Relaxed structures from a DFT study of N on O's site next to a vacancy of O in ZnO (P63mc)

They can include metastable forms and reference structures, such as a clean host or a free molecule. Learned potentials proposed many of the starting structures, and made any amorphous part.

A periodic cell (NO148Zn150, charge +2, net moment 1 μB), relaxed in HSE06:
299
Lattice="16.2469 0 0 -8.1234 14.0702 0 0 0 15.663" pbc="T T T"
Zn -0.025 1.892 0.017
Zn 9.737 1.88 -0.001
Zn 11.342 4.707 0.004
Zn -3.259 7.511 -0.001
Zn 3.297 1.844 0.076
Zn 12.943 1.91 0.067
Zn -1.682 4.721 0.067
Zn 1.645 4.689 0.06
Zn -6.445 13.109 0.075
Zn 6.511 13.115 0.06
O -0.025 1.89 2.005
O 3.242 1.866 2.024
O 6.492 1.873 1.976
O 9.744 1.878 1.977
O 12.987 1.882 2.026
O -1.636 4.696 2.026
O 1.616 4.683 2.019
O 4.862 4.684 1.974
O 8.114 4.691 1.973
O 11.362 4.696 1.983
O -3.253 7.506 1.978
O -0.001 7.5 1.976
O 3.245 7.501 1.976
O 6.492 7.507 1.97
O 9.742 7.511 1.973
O -4.875 10.325 1.976
O -1.622 10.315 1.972
O 1.627 10.317 1.974
O 4.874 10.324 1.976
O 8.123 10.33 1.974
O -6.493 13.143 2.025
O -3.246 13.13 1.974
O 0.004 13.131 1.972
O 3.252 13.135 1.976
O 6.5 13.143 2.019
Zn 4.889 0.923 2.626
Zn 8.121 0.934 2.604
Zn 11.352 0.931 2.624
Zn 1.597 0.953 2.649
Zn 3.254 3.756 2.633
Zn 6.495 3.751 2.603
Zn 9.736 3.755 2.607
Zn 12.972 3.766 2.639
Zn -1.629 6.588 2.624
Zn 1.622 6.578 2.619
Zn 4.873 6.566 2.601
Zn 8.118 6.569 2.598
Zn 11.364 6.575 2.607
Zn -3.248 9.384 2.604
Zn 0.003 9.381 2.602
Zn 3.25 9.38 2.604
Zn 6.498 9.38 2.601
Zn 9.747 9.382 2.603
Zn -4.854 12.188 2.626
Zn -1.615 12.188 2.601
Zn 1.625 12.191 2.602
Zn 4.863 12.19 2.619
Zn 8.122 12.187 2.633
Zn 14.611 0.948 2.657
Zn -0.014 3.757 2.657
O 1.61 0.946 4.639
O 4.878 0.933 4.601
O 8.122 0.936 4.586
O 11.364 0.934 4.602
O 14.623 0.945 4.646
O -0.006 3.748 4.647
O 3.251 3.754 4.608
O 6.496 3.751 4.584
O 9.742 3.752 4.589
O 12.986 3.758 4.615
O -1.626 6.576 4.603
O 1.623 6.572 4.599
O 4.872 6.566 4.584
O 8.12 6.568 4.582
O 11.369 6.571 4.589
O -3.248 9.382 4.586
O 0.002 9.38 4.586
O 3.25 9.38 4.587
O 6.498 9.381 4.584
O 9.747 9.382 4.585
O -4.868 12.193 4.601
O -1.621 12.192 4.584
O 1.626 12.193 4.586
O 4.868 12.193 4.599
O 8.122 12.191 4.608
Zn 3.264 1.879 5.213
Zn 6.506 1.88 5.213
Zn 9.738 1.88 5.216
Zn 12.973 1.883 5.22
Zn -1.644 4.707 5.22
Zn 1.634 4.704 5.217
Zn 4.884 4.697 5.217
Zn 8.118 4.695 5.209
Zn 11.354 4.701 5.221
Zn -3.258 7.511 5.216
Zn 0 7.513 5.223
Zn 3.254 7.508 5.215
Zn 6.498 7.504 5.208
Zn 9.741 7.506 5.209
Zn -4.874 10.31 5.213
Zn -1.622 10.317 5.21
Zn 1.625 10.318 5.21
Zn 4.873 10.312 5.214
Zn 8.122 10.306 5.217
Zn -6.494 13.118 5.212
Zn -3.237 13.125 5.22
Zn 0.002 13.13 5.21
Zn 3.242 13.127 5.223
Zn 6.491 13.117 5.217
Zn -0.007 1.88 5.277
O 3.272 1.882 7.204
O 6.507 1.881 7.198
O 9.743 1.88 7.202
O 12.974 1.885 7.211
O -1.644 4.706 7.211
O 1.639 4.704 7.208
O 4.88 4.694 7.201
O 8.121 4.693 7.194
O 11.363 4.695 7.205
O -3.256 7.506 7.202
O 0.001 7.504 7.21
O 3.255 7.505 7.201
O 6.499 7.504 7.194
O 9.744 7.504 7.194
O -4.874 10.308 7.198
O -1.621 10.316 7.197
O 1.625 10.318 7.198
O 4.876 10.312 7.201
O 8.123 10.31 7.201
O -6.493 13.109 7.204
O -3.242 13.128 7.203
O 0.003 13.13 7.197
O 3.25 13.131 7.21
O 6.494 13.112 7.208
O -0.003 1.878 7.321
Zn 1.688 0.901 7.76
Zn 4.901 0.93 7.815
Zn 8.124 0.933 7.816
Zn 11.348 0.933 7.827
Zn 14.554 0.901 7.772
Zn -0.002 3.83 7.772
Zn 3.265 3.762 7.818
Zn 6.504 3.755 7.821
Zn 9.738 3.757 7.82
Zn 12.977 3.763 7.825
Zn -1.633 6.59 7.827
Zn 1.633 6.587 7.828
Zn 4.881 6.569 7.822
Zn 8.121 6.567 7.817
Zn 11.364 6.572 7.82
Zn -3.245 9.382 7.816
Zn 0.002 9.385 7.823
Zn 3.248 9.381 7.817
Zn 6.499 9.372 7.822
Zn 9.748 9.373 7.821
Zn -4.854 12.174 7.815
Zn -1.614 12.188 7.822
Zn 1.622 12.189 7.823
Zn 4.86 12.176 7.828
Zn 8.122 12.175 7.817
O 1.645 0.926 9.801
O 4.888 0.929 9.804
O 8.127 0.932 9.804
O 11.37 0.936 9.819
O 14.603 0.928 9.816
O -0.001 3.774 9.816
O 3.248 3.752 9.811
O 6.497 3.753 9.809
O 9.746 3.755 9.809
O 12.996 3.753 9.819
O -1.625 6.569 9.819
O 1.627 6.566 9.82
O 4.877 6.562 9.811
O 8.122 6.567 9.804
O 11.369 6.566 9.809
O -3.243 9.38 9.804
O 0.005 9.376 9.812
O 3.25 9.38 9.805
O 6.503 9.379 9.811
O 9.746 9.381 9.809
O -4.86 12.187 9.804
O -1.616 12.189 9.81
O 1.63 12.192 9.812
O 4.876 12.193 9.82
O 8.122 12.195 9.811
Zn 0.002 1.875 9.873
Zn 3.281 1.88 10.393
Zn 6.512 1.878 10.417
Zn 9.738 1.882 10.419
Zn 12.974 1.886 10.422
Zn -1.646 4.705 10.422
Zn 1.644 4.701 10.422
Zn 4.882 4.693 10.434
Zn 8.121 4.695 10.427
Zn 11.36 4.697 10.432
Zn -3.26 7.51 10.419
Zn 0.002 7.509 10.432
Zn 3.26 7.509 10.42
Zn 6.502 7.502 10.429
Zn 9.742 7.503 10.427
Zn -4.87 10.305 10.417
Zn -1.62 10.314 10.428
Zn 1.628 10.316 10.429
Zn 4.875 10.306 10.42
Zn 8.125 10.31 10.434
Zn -6.486 13.103 10.393
Zn -3.235 13.123 10.425
Zn 0.006 13.129 10.428
Zn 3.246 13.128 10.432
Zn 6.499 13.11 10.422
O 3.282 1.87 12.383
O 6.517 1.886 12.408
O 9.733 1.892 12.409
O 12.983 1.89 12.423
O -1.645 4.696 12.422
O 1.64 4.683 12.426
O 4.862 4.68 12.427
O 8.118 4.696 12.415
O 11.371 4.691 12.422
O -3.271 7.509 12.409
O 0.004 7.483 12.428
O 3.269 7.506 12.411
O 6.499 7.504 12.418
O 9.739 7.505 12.415
O -4.874 10.297 12.407
O -1.619 10.309 12.417
O 1.632 10.314 12.418
O 4.882 10.3 12.411
O 8.126 10.334 12.427
O -6.477 13.107 12.383
O -3.245 13.129 12.42
O 0.01 13.131 12.417
O 3.269 13.139 12.428
O 6.513 13.123 12.426
Zn 4.946 0.93 13.037
Zn 8.126 0.933 13.042
Zn 11.301 0.941 13.047
Zn 6.505 3.759 13.042
Zn 9.735 3.765 13.044
Zn -1.663 6.627 13.047
Zn 1.665 6.617 13.048
Zn 4.887 6.561 13.044
Zn 8.121 6.567 13.044
Zn 11.355 6.571 13.044
Zn -3.244 9.38 13.042
Zn 0.007 9.38 13.041
Zn 3.253 9.378 13.044
Zn 6.509 9.371 13.044
Zn 9.745 9.371 13.042
Zn -4.831 12.135 13.038
Zn 4.85 12.134 13.048
Zn -1.607 12.184 13.038
Zn 1.629 12.188 13.042
Zn 3.268 3.735 13.068
Zn 12.969 3.768 13.079
Zn 8.148 12.186 13.068
Zn 1.991 0.727 13.175
Zn 14.228 0.716 13.222
Zn -0.005 4.205 13.223
O 4.875 0.929 15.022
O 8.124 0.933 15.025
O 11.375 0.943 15.026
N 1.557 0.975 14.993
O 6.487 3.745 15.026
O 9.738 3.753 15.028
O 1.626 6.537 15.028
O -1.629 6.562 15.026
O 4.866 6.551 15.029
O 8.117 6.57 15.028
O 11.367 6.574 15.028
O -3.244 9.381 15.025
O 0.01 9.368 15.024
O 3.257 9.376 15.027
O 6.508 9.394 15.029
O 9.748 9.393 15.026
O -4.865 12.196 15.022
O -1.611 12.186 15.022
O 1.64 12.192 15.024
O 4.9 12.208 15.028
O 14.578 0.95 15.073
O 3.222 3.691 15.051
O -0.033 3.786 15.073
O 12.984 3.76 15.053
O 8.163 12.249 15.052
Zn 6.512 1.874 15.66
Zn 4.871 4.68 15.659
Zn 8.111 4.694 15.654
Zn 0.003 7.5 15.66
Zn 3.251 7.503 15.661
Zn 6.493 7.507 15.652
Zn 9.738 7.511 15.655
Zn -4.866 10.307 15.66
Zn -1.613 10.31 15.654
Zn 1.63 10.315 15.655
Zn 4.876 10.317 15.661
Zn 8.131 10.326 15.659
Zn -3.224 13.117 15.657
Zn 0.012 13.126 15.654
Zn 3.255 13.132 15.66

A periodic cell (NO148Zn150, charge +1), relaxed in HSE06:
299
Lattice="16.2469 0 0 -8.1234 14.0702 0 0 0 15.663" pbc="T T T"
Zn 3.192 1.859 0.013
Zn 6.497 1.881 -0.002
Zn 9.736 1.879 0.003
Zn 4.887 4.695 0.001
Zn 11.351 4.702 0.01
Zn -3.259 7.513 0.003
Zn -0.001 7.505 -0.001
Zn 8.126 10.304 0.001
Zn 3.248 13.133 -0.001
Zn -6.512 13.19 0.013
Zn 12.953 1.904 0.071
Zn -1.671 4.715 0.071
Zn 1.656 4.685 0.052
Zn 6.518 13.107 0.052
O -0.03 1.893 2.012
O 3.256 1.886 2.021
O 6.504 1.879 1.982
O 9.747 1.877 1.984
O 12.984 1.881 2.033
O -1.636 4.699 2.033
O 1.618 4.693 2.02
O 4.878 4.698 1.985
O 8.124 4.692 1.98
O 11.367 4.693 1.99
O -3.251 7.504 1.984
O -0.003 7.506 1.981
O 3.245 7.506 1.98
O 6.497 7.505 1.98
O 9.747 7.503 1.98
O -4.874 10.312 1.982
O -1.624 10.317 1.976
O 1.624 10.319 1.978
O 4.871 10.321 1.98
O 8.119 10.311 1.985
O -6.505 13.121 2.021
O -3.248 13.131 1.971
O 0.001 13.132 1.976
O 3.246 13.134 1.981
O 6.492 13.136 2.02
Zn 1.613 0.945 2.593
Zn 4.878 0.935 2.597
Zn 8.12 0.935 2.605
Zn 11.354 0.929 2.627
Zn 14.62 0.944 2.644
Zn -0.006 3.75 2.644
Zn 3.261 3.756 2.616
Zn 6.5 3.753 2.604
Zn 9.741 3.753 2.612
Zn 12.979 3.762 2.641
Zn -1.627 6.587 2.627
Zn 1.622 6.579 2.617
Zn 4.874 6.571 2.607
Zn 8.121 6.567 2.604
Zn 11.369 6.572 2.612
Zn -3.249 9.384 2.605
Zn -0.001 9.385 2.605
Zn 3.246 9.382 2.605
Zn 6.494 9.378 2.607
Zn 9.747 9.379 2.604
Zn -4.87 12.192 2.597
Zn -1.627 12.195 2.595
Zn 1.62 12.193 2.605
Zn 4.861 12.19 2.617
Zn 8.125 12.182 2.616
O 1.613 0.945 4.613
O 4.883 0.934 4.588
O 8.125 0.935 4.59
O 11.363 0.933 4.608
O 14.62 0.942 4.642
O -0.004 3.751 4.642
O 3.254 3.763 4.602
O 6.501 3.754 4.59
O 9.746 3.752 4.596
O 12.988 3.758 4.62
O -1.625 6.576 4.608
O 1.622 6.577 4.6
O 4.873 6.571 4.592
O 8.122 6.567 4.59
O 11.372 6.568 4.596
O -3.246 9.38 4.59
O 0 9.381 4.59
O 3.247 9.382 4.591
O 6.494 9.379 4.591
O 9.748 9.377 4.59
O -4.866 12.188 4.588
O -1.62 12.191 4.582
O 1.624 12.193 4.59
O 4.863 12.191 4.6
O 8.116 12.184 4.602
Zn 3.262 1.878 5.181
Zn 6.502 1.878 5.206
Zn 9.739 1.878 5.221
Zn 12.978 1.88 5.218
Zn -1.638 4.705 5.218
Zn 1.636 4.704 5.207
Zn 4.884 4.697 5.213
Zn 8.121 4.693 5.214
Zn 11.358 4.699 5.227
Zn -3.256 7.511 5.221
Zn 0 7.514 5.226
Zn 3.253 7.509 5.217
Zn 6.499 7.504 5.213
Zn 9.744 7.504 5.214
Zn -4.874 10.314 5.206
Zn -1.624 10.32 5.211
Zn 1.623 10.319 5.214
Zn 4.871 10.312 5.217
Zn 8.122 10.306 5.212
Zn -6.495 13.12 5.181
Zn -3.243 13.128 5.202
Zn -0.002 13.13 5.211
Zn 3.241 13.127 5.226
Zn 6.492 13.115 5.207
Zn 0.001 1.875 5.25
O 3.273 1.883 7.18
O 6.508 1.881 7.193
O 9.744 1.879 7.208
O 12.975 1.884 7.212
O -1.643 4.706 7.212
O 1.639 4.707 7.201
O 4.883 4.695 7.199
O 8.124 4.693 7.2
O 11.365 4.694 7.212
O -3.255 7.506 7.208
O 0.001 7.506 7.213
O 3.254 7.507 7.204
O 6.5 7.503 7.199
O 9.746 7.502 7.2
O -4.874 10.307 7.193
O -1.622 10.318 7.199
O 1.624 10.318 7.202
O 4.874 10.312 7.204
O 8.123 10.308 7.199
O -6.493 13.108 7.18
O -3.243 13.128 7.19
O 0.002 13.13 7.199
O 3.248 13.131 7.213
O 6.492 13.111 7.201
O -0.002 1.877 7.302
Zn 1.691 0.899 7.739
Zn 4.896 0.931 7.803
Zn 8.121 0.934 7.819
Zn 11.351 0.933 7.831
Zn 14.561 0.901 7.763
Zn 0.001 3.823 7.763
Zn 3.265 3.757 7.806
Zn 6.503 3.753 7.82
Zn 9.74 3.755 7.827
Zn 12.982 3.761 7.828
Zn -1.631 6.587 7.831
Zn 1.633 6.585 7.829
Zn 4.88 6.568 7.823
Zn 8.122 6.566 7.822
Zn 11.366 6.571 7.827
Zn -3.247 9.384 7.819
Zn 0 9.386 7.828
Zn 3.247 9.381 7.822
Zn 6.5 9.374 7.823
Zn 9.749 9.375 7.82
Zn -4.857 12.178 7.803
Zn -1.621 12.192 7.822
Zn 1.619 12.191 7.828
Zn 4.862 12.178 7.829
Zn 8.127 12.178 7.806
O 1.651 0.923 9.773
O 4.888 0.929 9.789
O 8.126 0.933 9.806
O 11.372 0.936 9.823
O 14.607 0.928 9.808
O 0.001 3.77 9.808
O 3.249 3.753 9.796
O 6.499 3.751 9.807
O 9.749 3.754 9.814
O 13 3.751 9.822
O -1.624 6.567 9.823
O 1.626 6.566 9.82
O 4.877 6.563 9.81
O 8.124 6.566 9.808
O 11.371 6.565 9.814
O -3.244 9.38 9.806
O 0.002 9.378 9.817
O 3.248 9.381 9.81
O 6.502 9.379 9.81
O 9.748 9.38 9.807
O -4.86 12.187 9.789
O -1.62 12.191 9.81
O 1.627 12.193 9.817
O 4.875 12.193 9.82
O 8.122 12.194 9.796
Zn 0.011 1.87 9.87
Zn 3.279 1.878 10.397
Zn 6.504 1.876 10.423
Zn 9.737 1.88 10.426
Zn 12.981 1.882 10.427
Zn -1.638 4.701 10.427
Zn 1.648 4.696 10.423
Zn 4.879 4.689 10.433
Zn 8.12 4.693 10.432
Zn 11.364 4.695 10.439
Zn -3.258 7.511 10.426
Zn 0.002 7.509 10.438
Zn 3.26 7.507 10.425
Zn 6.502 7.502 10.433
Zn 9.744 7.505 10.432
Zn -4.871 10.313 10.423
Zn -1.624 10.319 10.434
Zn 1.626 10.317 10.436
Zn 4.877 10.307 10.425
Zn 8.127 10.314 10.433
Zn -6.486 13.105 10.397
Zn -3.244 13.129 10.43
Zn 0 13.131 10.435
Zn 3.247 13.127 10.438
Zn 6.505 13.109 10.423
O 3.281 1.875 12.365
O 6.512 1.885 12.407
O 9.734 1.888 12.414
O 12.991 1.884 12.425
O -1.635 4.691 12.425
O 1.64 4.687 12.419
O 4.866 4.684 12.418
O 8.122 4.695 12.417
O 11.377 4.687 12.427
O -3.267 7.51 12.414
O 0.003 7.488 12.432
O 3.268 7.508 12.413
O 6.502 7.502 12.418
O 9.743 7.503 12.417
O -4.876 10.302 12.407
O -1.623 10.314 12.421
O 1.629 10.315 12.423
O 4.88 10.3 12.413
O 8.125 10.328 12.418
O -6.483 13.105 12.365
O -3.253 13.134 12.419
O 0.004 13.132 12.421
O 3.265 13.138 12.432
O 6.509 13.121 12.419
Zn 8.117 0.937 13.049
Zn 6.501 3.757 13.046
Zn 9.738 3.763 13.05
Zn 4.888 6.558 13.049
Zn 8.122 6.567 13.048
Zn 11.358 6.569 13.05
Zn -3.252 9.386 13.049
Zn 0.001 9.383 13.048
Zn 6.512 9.372 13.049
Zn 9.744 9.376 13.046
Zn -1.623 12.193 13.047
Zn 1.622 12.191 13.048
Zn 4.92 0.94 13.055
Zn 11.307 0.94 13.054
Zn 3.27 3.725 13.079
Zn 12.979 3.763 13.085
Zn -1.66 6.622 13.054
Zn 1.664 6.613 13.054
Zn 3.252 9.378 13.05
Zn 4.853 12.136 13.054
Zn -4.853 12.153 13.055
Zn 8.157 12.19 13.079
Zn 1.96 0.744 13.219
Zn 14.248 0.714 13.234
Zn 0.007 4.188 13.234
O 8.125 0.939 15.029
O 11.371 0.945 15.032
N 1.596 0.954 15.034
O 4.885 0.952 15.029
O 3.262 3.775 15.046
O 6.505 3.756 15.028
O 9.747 3.752 15.032
O -1.631 6.564 15.032
O 1.62 6.553 15.031
O 4.874 6.571 15.031
O 8.123 6.566 15.032
O 11.372 6.567 15.032
O -3.249 9.378 15.029
O -0.001 9.377 15.03
O 3.248 9.381 15.031
O 6.494 9.377 15.031
O 9.748 9.373 15.028
O -4.881 12.178 15.029
O -1.63 12.197 15.028
O 1.627 12.196 15.03
O 4.883 12.204 15.031
O 8.109 12.171 15.046
O 14.564 0.944 15.083
O -0.034 3.799 15.083
O 12.987 3.758 15.057
Zn -3.269 13.143 15.646
Zn 0.035 1.856 15.658
Zn 8.121 4.693 15.66
Zn 3.252 7.504 15.661
Zn 6.499 7.504 15.659
Zn 9.744 7.504 15.66
Zn -4.879 10.317 15.661
Zn -1.628 10.323 15.655
Zn 1.622 10.319 15.658
Zn 4.876 10.316 15.661
Zn -0.006 13.132 15.655

A periodic cell (NO148Zn150, charge -1), relaxed in HSE06:
299
Lattice="16.2469 0 0 -8.1234 14.0702 0 0 0 15.663" pbc="T T T"
Zn -0.004 7.5 0.001
Zn 3.248 7.5 0
Zn -1.631 10.318 0.001
Zn 1.623 10.318 0.002
Zn 4.878 10.321 0.002
Zn -0.005 13.134 0
Zn 3.253 13.135 0.002
O 0.011 1.868 1.939
O 3.238 1.87 1.924
O -6.501 13.146 1.939
O 6.505 1.88 1.981
O 9.753 1.877 1.986
O 13.001 1.877 1.983
O -1.624 4.688 1.975
O 1.618 4.698 1.982
O 4.88 4.695 1.981
O 8.129 4.694 1.982
O 11.375 4.691 1.985
O -3.249 7.505 1.983
O -0.003 7.506 1.988
O 3.249 7.508 1.987
O 6.501 7.509 1.986
O 9.75 7.507 1.985
O -4.876 10.321 1.975
O -1.625 10.316 1.988
O 1.624 10.318 1.99
O 4.873 10.319 1.989
O 8.125 10.322 1.983
O -3.247 13.124 1.982
O 0.002 13.131 1.987
O 3.249 13.132 1.989
O 6.495 13.131 1.984
Zn 1.631 0.942 2.59
Zn 4.862 0.945 2.56
Zn 8.123 0.94 2.603
Zn 11.378 0.94 2.607
Zn 14.638 0.944 2.584
Zn 0.002 3.736 2.578
Zn 3.249 3.739 2.561
Zn 6.5 3.754 2.599
Zn 9.749 3.753 2.607
Zn 13.001 3.752 2.605
Zn -1.625 6.56 2.603
Zn 1.624 6.565 2.607
Zn 4.875 6.565 2.603
Zn 8.125 6.568 2.607
Zn 11.374 6.568 2.607
Zn -3.255 9.384 2.603
Zn -0.002 9.38 2.613
Zn 3.249 9.38 2.612
Zn 6.503 9.384 2.607
Zn 9.75 9.384 2.605
Zn -4.888 12.205 2.578
Zn -1.627 12.195 2.606
Zn 1.624 12.195 2.612
Zn 4.876 12.196 2.611
Zn 8.136 12.206 2.584
O 1.623 0.938 4.573
O 4.873 0.939 4.558
O 8.125 0.938 4.591
O 11.373 0.939 4.596
O 14.623 0.939 4.577
O -0.003 3.749 4.572
O 3.249 3.752 4.558
O 6.501 3.754 4.586
O 9.749 3.753 4.595
O 12.998 3.753 4.593
O -1.626 6.565 4.593
O 1.624 6.568 4.594
O 4.874 6.569 4.591
O 8.124 6.567 4.595
O 11.373 6.567 4.596
O -3.252 9.381 4.593
O -0.002 9.38 4.6
O 3.249 9.381 4.599
O 6.499 9.381 4.596
O 9.748 9.381 4.593
O -4.878 12.194 4.572
O -1.624 12.193 4.594
O 1.624 12.194 4.599
O 4.873 12.194 4.598
O 8.124 12.195 4.577
Zn 0.001 1.877 5.204
Zn 3.252 1.878 5.187
Zn 6.491 1.874 5.202
Zn 9.746 1.876 5.219
Zn 13.003 1.875 5.214
Zn -1.618 4.686 5.214
Zn 1.626 4.682 5.198
Zn 4.868 4.686 5.202
Zn 8.12 4.689 5.22
Zn 11.374 4.69 5.22
Zn -3.249 7.505 5.219
Zn -0.001 7.501 5.221
Zn 3.249 7.501 5.22
Zn 6.497 7.504 5.219
Zn 9.748 7.506 5.22
Zn -4.875 10.327 5.214
Zn -1.628 10.32 5.221
Zn 1.623 10.318 5.224
Zn 4.875 10.318 5.222
Zn 8.124 10.325 5.214
Zn -6.498 13.134 5.204
Zn -3.256 13.139 5.198
Zn -0.003 13.134 5.22
Zn 3.249 13.134 5.222
Zn 6.504 13.136 5.209
O -0.004 1.878 7.185
O 3.248 1.876 7.164
O 6.496 1.877 7.187
O 9.746 1.876 7.206
O 12.998 1.875 7.202
O -1.623 4.688 7.202
O 1.622 4.687 7.184
O 4.873 4.688 7.187
O 8.121 4.689 7.207
O 11.373 4.69 7.208
O -3.25 7.505 7.207
O -0.001 7.503 7.207
O 3.248 7.502 7.206
O 6.497 7.503 7.206
O 9.747 7.505 7.208
O -4.875 10.322 7.202
O -1.627 10.319 7.207
O 1.623 10.318 7.21
O 4.873 10.318 7.208
O 8.122 10.32 7.202
O -6.499 13.128 7.185
O -3.254 13.132 7.183
O -0.003 13.133 7.206
O 3.248 13.132 7.208
O 6.499 13.133 7.197
Zn 1.63 0.942 7.81
Zn 4.862 0.943 7.822
Zn 8.112 0.942 7.831
Zn 11.372 0.94 7.832
Zn 14.629 0.94 7.83
Zn 0.007 3.747 7.831
Zn 3.247 3.741 7.822
Zn 6.489 3.747 7.83
Zn 9.745 3.752 7.833
Zn 13.001 3.751 7.831
Zn -1.625 6.562 7.833
Zn 1.625 6.554 7.829
Zn 4.872 6.555 7.831
Zn 8.121 6.564 7.833
Zn 11.372 6.567 7.833
Zn -3.253 9.383 7.833
Zn -0.003 9.379 7.833
Zn 3.248 9.376 7.833
Zn 6.5 9.379 7.832
Zn 9.748 9.385 7.831
Zn -4.875 12.203 7.831
Zn -1.636 12.201 7.829
Zn 1.62 12.196 7.833
Zn 4.877 12.196 7.829
Zn 8.128 12.2 7.83
O 1.611 0.931 9.77
O 4.87 0.937 9.785
O 8.118 0.94 9.815
O 11.371 0.94 9.817
O 14.622 0.938 9.813
O 0.002 3.746 9.815
O 3.246 3.75 9.785
O 6.492 3.749 9.814
O 9.746 3.753 9.819
O 12.998 3.752 9.818
O -1.627 6.562 9.82
O 1.623 6.561 9.813
O 4.872 6.561 9.815
O 8.122 6.565 9.819
O 11.372 6.567 9.819
O -3.254 9.381 9.82
O -0.004 9.379 9.819
O 3.247 9.378 9.819
O 6.499 9.379 9.817
O 9.748 9.382 9.818
O -4.879 12.2 9.815
O -1.631 12.196 9.813
O 1.622 12.194 9.819
O 4.872 12.194 9.816
O 8.123 12.195 9.813
Zn 9.74 1.874 10.444
Zn 13.002 1.874 10.443
Zn -1.615 4.682 10.447
Zn 8.112 4.684 10.444
Zn 11.372 4.688 10.443
Zn -3.249 7.505 10.446
Zn 0.002 7.499 10.443
Zn 3.247 7.496 10.442
Zn 6.492 7.499 10.444
Zn 9.746 7.506 10.442
Zn -4.877 10.332 10.447
Zn -1.629 10.324 10.443
Zn 1.622 10.317 10.443
Zn 4.873 10.317 10.442
Zn 8.123 10.324 10.443
Zn -0.009 13.136 10.442
Zn 3.248 13.133 10.442
Zn 6.501 13.134 10.441
Zn 0.02 1.864 10.451
Zn 3.23 1.865 10.546
Zn 6.472 1.867 10.452
Zn 1.64 4.673 10.453
Zn 4.852 4.672 10.452
Zn -6.5 13.157 10.451
Zn -3.257 13.155 10.453
O -0.024 1.853 12.434
O 6.521 1.866 12.432
O 9.754 1.874 12.43
O 12.993 1.872 12.429
O -1.617 4.682 12.434
O 1.612 4.72 12.431
O 4.876 4.715 12.432
O 8.12 4.689 12.43
O 11.374 4.69 12.429
O -3.248 7.506 12.434
O -0.005 7.51 12.429
O 3.248 7.514 12.429
O 6.499 7.511 12.43
O 9.748 7.506 12.429
O -4.878 10.33 12.434
O -1.623 10.312 12.429
O 1.624 10.318 12.43
O 4.872 10.318 12.429
O 8.118 10.318 12.429
O -6.531 13.124 12.434
O -3.23 13.108 12.431
O 0.007 13.127 12.429
O 3.247 13.131 12.429
O 6.485 13.125 12.426
N 3.215 1.857 12.482
Zn 4.817 0.964 13.041
Zn 0.025 3.73 13.047
Zn 3.243 3.691 13.041
Zn 6.477 3.74 13.041
Zn 13.002 3.749 13.049
Zn 9.747 9.387 13.049
Zn -4.881 12.228 13.047
Zn 8.123 0.935 13.056
Zn 11.373 0.938 13.057
Zn 14.617 0.929 13.06
Zn 1.651 0.954 13.093
Zn 9.743 3.751 13.05
Zn -1.621 6.558 13.053
Zn 1.624 6.57 13.054
Zn 4.87 6.568 13.056
Zn 8.12 6.563 13.05
Zn 11.372 6.566 13.052
Zn -3.255 9.388 13.053
Zn -0.002 9.38 13.054
Zn 3.248 9.382 13.055
Zn 6.498 9.382 13.057
Zn -1.622 12.193 13.054
Zn 1.625 12.193 13.055
Zn 4.869 12.192 13.054
Zn 8.113 12.195 13.06
O 8.126 0.939 15.046
O 11.39 0.941 15.044
O 14.669 0.945 15.047
O 0.021 3.685 15.041
O 13.002 3.749 15.036
O 6.501 3.754 15.034
O 9.753 3.753 15.038
O -1.623 6.549 15.042
O 1.62 6.566 15.045
O 4.876 6.569 15.046
O 8.126 6.571 15.038
O 11.374 6.567 15.039
O -3.264 9.392 15.042
O -0.003 9.379 15.043
O 3.251 9.382 15.043
O 6.51 9.395 15.044
O 9.748 9.387 15.036
O -4.922 12.247 15.041
O -1.627 12.191 15.045
O 1.627 12.195 15.043
O 4.88 12.198 15.042
O 8.152 12.232 15.047
O 4.854 0.935 15.075
O 3.236 3.737 15.075
Zn 0.178 1.759 15.593
Zn 3.132 1.809 15.556
Zn 6.478 1.875 15.65
Zn -1.596 4.653 15.649
Zn 4.862 4.674 15.65
Zn -4.892 10.362 15.649
Zn -6.511 13.346 15.593
Zn 9.754 1.876 15.66
Zn 13.034 1.874 15.658
Zn 1.621 4.679 15.653
Zn 8.121 4.69 15.654
Zn 11.38 4.689 15.659
Zn -3.246 7.507 15.657
Zn 6.501 7.511 15.66
Zn 9.75 7.512 15.659
Zn 8.139 10.352 15.658
Zn -3.262 13.135 15.653
Zn 6.51 13.139 15.661
